Relaxed structures from a DFT study of Hf on Zr's site next to interstitial H in ZrO2 (P21/c)

They can include metastable forms, forms that only their symmetry keeps from distorting, and reference structures, such as a clean host or a free molecule. Many lattices were held, and may come from another functional. Learned potentials proposed many of the starting structures, and made any amorphous part.

A supercell with the defect (1 H, 1 Hf, 48 O and 23 Zr atoms, charge -1), relaxed in r2SCAN:
73
Lattice="-6.0151 5.2249 5.2704 -6.0151 -5.2249 5.2704 3.43 0 10.5114" pbc="T T T"
O -3.507 0.86 3.441
Zr -1.783 -0.206 3.722
Zr -4.673 2.378 4.148
Zr -4.679 -2.825 4.155
O -2.946 -1.738 4.442
O -1.11 1.276 5.138
O -5.749 -1.251 5.393
O -0.637 -1.259 5.377
O -5.764 3.958 5.383
O -3.921 -3.483 6.071
O -3.908 1.728 6.071
Zr -2.193 -2.384 6.374
Zr -2.177 2.825 6.377
Zr -5.095 0.235 6.812
Zr 0.059 0.231 6.772
O -3.37 -0.875 7.102
O -6.686 -3.874 7.774
O -1.505 1.3 7.796
O -6.678 1.361 7.788
O -6.2 -1.329 8.016
O -1.033 -1.349 8.021
O -6.212 3.891 8.016
O 1.021 1.098 8.495
O -4.336 -4.337 8.664
O -9.508 0.875 8.732
O -4.345 0.899 8.711
Zr -7.782 -0.209 9.016
Zr -2.587 -0.206 9.035
Zr 2.534 -0.207 8.958
Zr -5.529 -2.838 9.397
Zr -5.545 2.398 9.441
Zr -0.361 2.262 9.501
O -8.955 -1.742 9.716
O -3.841 -1.709 9.711
O -3.857 3.529 9.751
H -0.334 0.32 10
O -7.127 1.271 10.416
O -2.191 1.346 10.458
O -1.574 -1.357 10.672
O -6.635 -1.27 10.659
O -4.763 -3.547 11.229
O -4.831 1.758 11.376
O 0.296 1.905 11.477
Zr -3.094 -2.414 11.644
Hf -3.066 2.83 11.646
Zr -0.825 0.224 11.948
Zr -11.121 0.223 12.056
Zr -5.981 0.215 12.072
O -9.403 -0.898 12.348
O 0.918 -0.846 12.296
O -4.271 -0.901 12.366
O -4.269 4.328 12.363
O -2.344 -3.887 13.013
O -7.552 1.338 13.043
O -2.415 1.355 13.044
O -7.083 -1.389 13.298
O -1.927 -1.343 13.275
O -1.914 3.883 13.262
O -5.226 0.869 13.988
Zr -8.629 -0.255 14.274
Zr -3.482 -0.225 14.265
Zr -6.41 2.388 14.69
O -4.673 -1.723 15.016
O -4.68 3.516 14.965
O -2.829 -3.944 15.663
O -7.971 1.242 15.662
O -2.823 1.278 15.672
O -7.523 -1.279 15.929
O -5.647 1.759 16.604
Zr -3.91 -2.355 16.897
Zr -3.909 2.847 16.878
Zr -6.824 0.213 17.297
O -5.065 -0.808 17.605

A supercell with the defect (1 H, 1 Hf, 48 O and 23 Zr atoms, charge -1), relaxed in HSE06:
73
Lattice="-6.0151 5.2249 5.2704 -6.0151 -5.2249 5.2704 3.43 0 10.5114" pbc="T T T"
O -3.49 0.884 3.418
Zr -1.786 -0.208 3.721
Zr -4.67 2.376 4.149
Zr -4.676 -2.828 4.156
O -2.96 -1.716 4.464
O -1.094 1.278 5.132
O -5.761 -1.252 5.403
O -0.648 -1.261 5.386
O -5.775 3.957 5.392
O -3.896 1.708 6.049
O -3.909 -3.502 6.051
Zr -2.199 -2.381 6.373
Zr -2.184 2.828 6.375
Zr -5.088 0.237 6.817
Zr 0.067 0.23 6.774
O -3.38 -0.893 7.125
O -6.671 -3.873 7.767
O -1.494 1.297 7.787
O -6.665 1.359 7.781
O -1.046 -1.353 8.028
O -6.212 -1.326 8.027
O -6.225 3.893 8.024
O 1.022 1.096 8.492
O -4.324 -4.316 8.647
O -9.495 0.897 8.71
O -4.33 0.92 8.692
Zr -7.787 -0.211 9.016
Zr -2.582 -0.202 9.036
Zr 2.532 -0.21 8.958
Zr -5.522 -2.837 9.402
Zr -5.542 2.395 9.443
Zr -0.359 2.257 9.495
O -8.969 -1.721 9.74
O -3.851 -1.689 9.735
O -3.87 3.55 9.769
H -0.366 0.31 9.968
O -7.116 1.272 10.408
O -2.182 1.36 10.454
O -1.581 -1.354 10.681
O -6.649 -1.27 10.668
O -4.75 -3.562 11.219
O -4.824 1.741 11.356
O 0.318 1.877 11.442
Zr -3.099 -2.407 11.645
Hf -3.069 2.83 11.643
Zr -0.816 0.227 11.944
Zr -11.119 0.227 12.059
Zr -5.98 0.218 12.074
O 0.907 -0.866 12.315
O -9.418 -0.918 12.371
O -4.282 -0.914 12.385
O -4.28 4.313 12.385
O -2.337 -3.889 13.006
O -7.541 1.335 13.034
O -2.398 1.35 13.038
O -7.1 -1.387 13.303
O -1.941 -1.345 13.285
O -1.923 3.885 13.273
O -5.215 0.887 13.967
Zr -8.635 -0.257 14.274
Zr -3.487 -0.227 14.264
Zr -6.405 2.385 14.691
O -4.68 -1.708 15.03
O -4.686 3.527 14.983
O -2.814 -3.944 15.655
O -7.956 1.245 15.653
O -2.81 1.279 15.664
O -7.533 -1.274 15.937
O -5.633 1.737 16.583
Zr -3.912 -2.349 16.896
Zr -3.912 2.847 16.875
Zr -6.823 0.217 17.298
O -5.083 -0.835 17.628

A supercell with the defect (1 H, 1 Hf, 48 O and 23 Zr atoms, charge -1), relaxed in PBEsol:
73
Lattice="-6.0151 5.2249 5.2704 -6.0151 -5.2249 5.2704 3.43 0 10.5114" pbc="T T T"
O -3.495 0.879 3.419
Zr -1.78 -0.211 3.72
Zr -4.676 -2.832 4.158
Zr -4.676 2.371 4.153
O -2.957 -1.721 4.457
O -1.103 1.281 5.132
O -5.753 -1.253 5.399
O -0.64 -1.254 5.377
O -5.769 3.958 5.388
O -3.909 -3.49 6.065
O -3.897 1.718 6.059
Zr -2.186 -2.373 6.376
Zr -2.176 2.838 6.372
Zr -5.086 0.237 6.82
Zr 0.055 0.238 6.772
O -3.367 -0.882 7.119
O -6.679 -3.874 7.769
O -1.508 1.309 7.786
O -6.67 1.357 7.787
O -1.026 -1.354 8.019
O -6.201 -1.33 8.017
O -6.217 3.89 8.019
O 1.015 1.089 8.508
O -4.328 -4.329 8.661
O -9.493 0.889 8.718
O -4.328 0.909 8.708
Zr -7.776 -0.218 9.014
Zr -2.553 -0.204 9.045
Zr 2.531 -0.209 8.962
Zr -5.522 -2.839 9.397
Zr -5.539 2.39 9.44
Zr -0.381 2.261 9.488
O -8.967 -1.727 9.73
O -3.834 -1.703 9.724
O -3.861 3.542 9.761
H -0.442 0.299 9.896
O -7.122 1.272 10.413
O -2.205 1.358 10.471
O -1.566 -1.367 10.687
O -6.636 -1.265 10.657
O -4.762 -3.544 11.234
O -4.832 1.762 11.374
O 0.323 1.847 11.425
Zr -3.098 -2.405 11.649
Hf -3.065 2.843 11.654
Zr -0.835 0.226 11.952
Zr -11.12 0.231 12.058
Zr -5.982 0.227 12.071
O 0.902 -0.864 12.309
O -9.412 -0.907 12.361
O -4.276 -0.9 12.374
O -4.277 4.333 12.372
O -2.342 -3.885 13.015
O -7.549 1.339 13.044
O -2.407 1.351 13.048
O -7.087 -1.385 13.296
O -1.931 -1.342 13.282
O -1.919 3.884 13.269
O -5.216 0.879 13.979
Zr -8.625 -0.258 14.276
Zr -3.483 -0.234 14.271
Zr -6.408 2.378 14.694
O -4.679 -1.72 15.017
O -4.693 3.53 14.981
O -2.817 -3.944 15.661
O -7.966 1.24 15.665
O -2.817 1.276 15.673
O -7.518 -1.279 15.931
O -5.63 1.738 16.592
Zr -3.906 -2.355 16.89
Zr -3.904 2.853 16.882
Zr -6.826 0.221 17.3
O -5.086 -0.844 17.62

A supercell with the defect (1 H, 1 Hf, 48 O and 23 Zr atoms, charge -1), relaxed in RPBE:
73
Lattice="-6.0151 5.2249 5.2704 -6.0151 -5.2249 5.2704 3.43 0 10.5114" pbc="T T T"
O -3.523 0.833 3.471
Zr -1.778 -0.211 3.721
Zr -4.681 -2.828 4.154
Zr -4.674 2.375 4.15
O -2.927 -1.769 4.412
O -1.123 1.271 5.144
O -0.626 -1.257 5.371
O -5.736 -1.249 5.387
O -5.752 3.96 5.377
O -3.938 -3.454 6.098
O -3.926 1.757 6.098
Zr -2.191 -2.38 6.373
Zr -2.173 2.827 6.376
Zr -5.099 0.237 6.812
Zr 0.052 0.236 6.773
O -3.352 -0.847 7.072
O -6.699 -3.873 7.779
O -1.517 1.306 7.803
O -6.692 1.364 7.796
O -6.188 -1.332 8.009
O -1.017 -1.347 8.018
O -6.198 3.887 8.009
O 1.019 1.095 8.506
O -4.35 -4.36 8.685
O -4.36 0.874 8.734
O -9.526 0.844 8.762
Zr -7.779 -0.214 9.016
Zr -2.581 -0.208 9.035
Zr 2.537 -0.207 8.959
Zr -5.532 -2.843 9.394
Zr -5.551 2.391 9.44
Zr -0.364 2.259 9.507
O -8.937 -1.771 9.688
O -3.824 -1.734 9.68
O -3.846 3.509 9.723
H -0.332 0.322 10.002
O -7.141 1.264 10.424
O -2.202 1.334 10.464
O -1.564 -1.357 10.668
O -6.621 -1.269 10.652
O -4.777 -3.526 11.244
O -4.85 1.776 11.399
O 0.284 1.918 11.5
Zr -3.094 -2.411 11.642
Hf -3.066 2.834 11.649
Zr -0.829 0.224 11.95
Zr -11.122 0.226 12.054
Zr -5.988 0.215 12.074
O -9.382 -0.869 12.316
O -4.261 -0.883 12.346
O 0.934 -0.823 12.273
O -4.259 4.353 12.341
O -2.352 -3.882 13.016
O -7.565 1.345 13.05
O -2.426 1.355 13.055
O -7.071 -1.391 13.294
O -1.916 -1.345 13.269
O -1.902 3.883 13.26
O -5.24 0.849 14.014
Zr -8.626 -0.257 14.271
Zr -3.481 -0.229 14.268
Zr -6.412 2.387 14.692
O -4.671 3.502 14.944
O -4.666 -1.737 15.002
O -2.84 -3.946 15.668
O -7.983 1.238 15.667
O -2.837 1.275 15.68
O -7.508 -1.277 15.921
O -5.662 1.784 16.631
Zr -3.908 -2.354 16.896
Zr -3.906 2.851 16.88
Zr -6.825 0.216 17.297
O -5.05 -0.785 17.58
